Relaxed structures from a DFT study of the aqueous cleavage of the Si-Ge bond of Si(GeH3)(OH)2-GeH3 (a cluster model of SiGe) by OH⁻ with N(CH3)4⁺; 3 further explicit waters, its parts already together

They can include metastable forms and fragments. Learned potentials proposed many of the starting structures.

The reactants' complex (4 C, 2 Ge, 27 H, 1 N, 6 O and 1 Si atoms, singlet), relaxed in B3LYP-D4 in a continuum of water:
41
pbc="F F F"
O -0.147 3.79 0.356
Si 0.341 2.357 -0.356
O 0.351 1.114 0.649
Ge 2.534 2.814 -1.225
Ge -1.168 1.939 -2.195
O 2.234 0.26 2.222
C 0.396 -2.591 0.692
N 0.038 -2.428 -0.755
C 1.097 -1.619 -1.444
C -1.281 -1.723 -0.864
C -0.061 -3.776 -1.401
O -2.497 3.262 1.713
O 0.117 -0.49 3.936
O -1.731 0.644 2.089
H -1.007 3.715 0.84
H 1.551 0.643 1.581
H 2.568 3.979 -2.244
H 3.103 1.576 -1.961
H 3.555 3.169 -0.114
H -2.577 1.499 -1.715
H -1.393 3.185 -3.092
H -0.675 0.819 -3.144
H 2.721 1.024 2.563
H 0.464 -1.599 1.149
H -0.388 -3.183 1.179
H 1.361 -3.108 0.755
H 1.15 -0.638 -0.959
H 2.052 -2.149 -1.351
H 0.818 -1.51 -2.499
H -1.529 -1.61 -1.926
H -2.041 -2.327 -0.354
H -1.188 -0.741 -0.389
H -0.325 -3.637 -2.456
H -0.837 -4.354 -0.885
H 0.911 -4.276 -1.313
H -3.266 3.302 1.125
H -2.348 2.297 1.875
H -0.615 -0.144 3.381
H 0.919 -0.26 3.415
H -0.926 0.791 1.478
H -2.278 -0.018 1.64

The products' complex (4 C, 2 Ge, 27 H, 1 N, 6 O and 1 Si atoms, singlet), relaxed in B3LYP-D4 in a continuum of water:
41
pbc="F F F"
O 3.264 1.603 -1.867
Si 1.778 0.866 -1.809
O 1.33 0.989 -3.414
Ge 2.149 -1.453 -1.31
Ge -2.079 -1.5 -3.297
O 0.75 1.523 -0.791
C 0.207 -0.793 2.078
N -1.267 -0.631 1.858
C -2.015 -1.455 2.861
C -1.643 0.811 2.017
C -1.618 -1.089 0.474
O -1.658 2.292 -1.544
O 1.62 2.565 1.434
O 4.196 2.205 0.651
H 3.666 1.812 -0.987
H 0.484 0.577 -3.648
H 0.859 -2.304 -1.244
H 3.064 -2.155 -2.349
H 2.851 -1.648 0.059
H -1.962 -2.623 -2.255
H -2.901 -1.992 -4.502
H -0.674 -1.097 -3.774
H -0.742 1.984 -1.271
H 0.736 -0.186 1.335
H 0.463 -1.852 1.957
H 0.447 -0.453 3.092
H -1.728 -2.505 2.733
H -1.749 -1.107 3.867
H -3.09 -1.328 2.685
H -2.724 0.907 1.858
H -1.094 1.397 1.273
H -1.375 1.131 3.031
H -1.056 -0.483 -0.245
H -2.696 -0.957 0.326
H -1.343 -2.145 0.377
H -2.09 1.492 -1.88
H -2.785 -0.288 -2.667
H 1.318 1.999 2.158
H 1.246 2.143 0.591
H 4.567 1.42 1.084
H 3.298 2.326 1.058

An intermediate (4 C, 2 Ge, 27 H, 1 N, 6 O and 1 Si atoms, singlet), relaxed in B3LYP-D4 in a continuum of water:
41
pbc="F F F"
O 0.081 4.029 1.155
Si 0.039 2.485 0.455
O -0.286 1.168 1.488
Ge 0.199 2.256 -1.948
Ge -2.51 2.948 0.171
O 3.361 0.403 -0.615
C 0.429 -1.49 -1.052
N -0.825 -2.168 -0.589
C -1.048 -3.414 -1.393
C -0.692 -2.524 0.861
C -1.989 -1.241 -0.77
O 1.774 2.211 0.613
O 1.325 -0.342 3.068
O 3.197 -1.557 1.38
H 0.983 4.341 1.333
H -1.219 1.013 1.689
H 1.475 1.613 -2.56
H -0.996 1.449 -2.516
H 0.082 3.657 -2.61
H -3.299 3.47 1.429
H -3.456 1.792 -0.32
H -2.841 4.069 -0.878
H 2.952 0.173 -1.462
H 0.581 -0.594 -0.442
H 0.31 -1.218 -2.106
H 1.268 -2.183 -0.924
H -1.97 -3.894 -1.043
H -1.139 -3.134 -2.449
H -0.19 -4.08 -1.246
H -1.613 -3.025 1.182
H -0.537 -1.602 1.432
H 0.169 -3.192 0.978
H -2.897 -1.749 -0.423
H -1.808 -0.336 -0.182
H -2.073 -0.99 -1.834
H 2.745 1.075 -0.217
H 2.089 2.141 1.528
H 1.752 0.262 3.693
H 0.757 0.236 2.499
H 3.274 -0.916 0.638
H 2.544 -1.14 1.986

An intermediate (4 C, 2 Ge, 27 H, 1 N, 6 O and 1 Si atoms, singlet), relaxed in B3LYP-D4 in a continuum of water:
41
pbc="F F F"
O 2.05 -2.793 0.738
Si 0.474 -2.373 0.652
O 0.213 -1.813 -0.879
Ge -0.892 -4.276 1.09
Ge -3.406 -0.863 -0.896
O 0.213 -1.193 1.774
C -0.416 1.681 -2.342
N 0.292 2.182 -1.119
C -0.547 1.901 0.091
C 1.612 1.484 -0.984
C 0.517 3.659 -1.241
O -2.272 -0.377 2.231
O 2.153 0.615 2.457
O 3.831 -0.775 0.8
H 2.739 -2.071 0.717
H -0.703 -1.587 -1.147
H -2.383 -3.909 0.935
H -0.59 -5.43 0.11
H -0.686 -4.809 2.524
H -4.455 -1.933 -1.461
H -3.831 0.291 -1.921
H -2.215 -1.391 -1.843
H -0.723 -0.888 1.959
H 0.206 1.899 -3.218
H -1.381 2.195 -2.42
H -0.569 0.602 -2.238
H -0.711 0.821 0.157
H -0.011 2.259 0.978
H -1.503 2.425 -0.019
H 2.117 1.864 -0.089
H 2.209 1.694 -1.88
H 1.426 0.409 -0.889
H 1.135 3.844 -2.127
H 1.029 4.009 -0.337
H -0.457 4.152 -1.344
H -2.71 -0.51 1.341
H -2.74 -0.984 2.827
H 2.373 0.477 3.391
H 1.408 -0.007 2.274
H 3.889 -0.305 -0.046
H 3.316 -0.174 1.396
